Relaxed structures from a DFT study of an adlayer of CHC on Si-terminated ZrSi2(021) (axes c < a < b)

They can include metastable forms and reference structures, such as a clean host or a free molecule. Learned potentials proposed many of the starting structures, and made any amorphous part.

A slab (36 Si and 18 Zr atoms), relaxed in rev-vdW-DF2 with the first 30 atoms held:
54
Lattice="9.9472 0 0 -3.7619 9.2084 0 0 0 27.5" pbc="T T F"
Si 2.498 0.55 6
Si 4.559 3.619 6
Si 6.621 6.689 6
Si 7.399 1.712 6.352
Si -0.487 4.781 6.352
Si 1.575 7.851 6.352
Zr 9.669 0.187 7.045
Zr 1.783 3.256 7.045
Zr 3.845 6.326 7.045
Zr 4.782 1.242 7.301
Zr 6.844 4.311 7.301
Zr -1.041 7.381 7.301
Si -0.833 2.787 7.993
Si 1.229 5.856 7.993
Si 3.291 8.926 7.993
Si 2.007 0.879 8.345
Si 4.068 3.949 8.345
Si 6.13 7.018 8.345
Si 5.917 2.707 9.291
Si -1.969 5.777 9.291
Si 0.093 8.846 9.291
Si 8.756 0.8 9.642
Si 0.871 3.869 9.642
Si 2.932 6.939 9.642
Zr 3.141 2.345 10.335
Zr 5.202 5.414 10.335
Zr -2.683 8.484 10.335
Zr 6.14 0.33 10.591
Zr 8.202 3.4 10.591
Zr 0.316 6.469 10.591
Si 0.515 1.881 11.279
Si 2.576 4.95 11.28
Si 4.639 8.02 11.28
Si 5.394 3.058 11.664
Si -2.492 6.128 11.665
Si -0.43 9.197 11.665
Si 7.223 1.829 12.594
Si -0.663 4.899 12.594
Si 1.4 7.969 12.594
Si 2.261 2.938 13
Si 4.321 6.005 13
Si -3.564 9.075 13.002
Zr 4.56 1.392 13.641
Zr 6.622 4.46 13.641
Zr -1.264 7.53 13.641
Zr -0.394 2.491 13.871
Zr 1.668 5.561 13.87
Zr 3.73 8.631 13.87
Si 1.817 1.01 14.526
Si 3.877 4.077 14.529
Si 5.938 7.144 14.525
Si 7.026 1.962 14.932
Si -0.859 5.031 14.932
Si 1.203 8.101 14.932
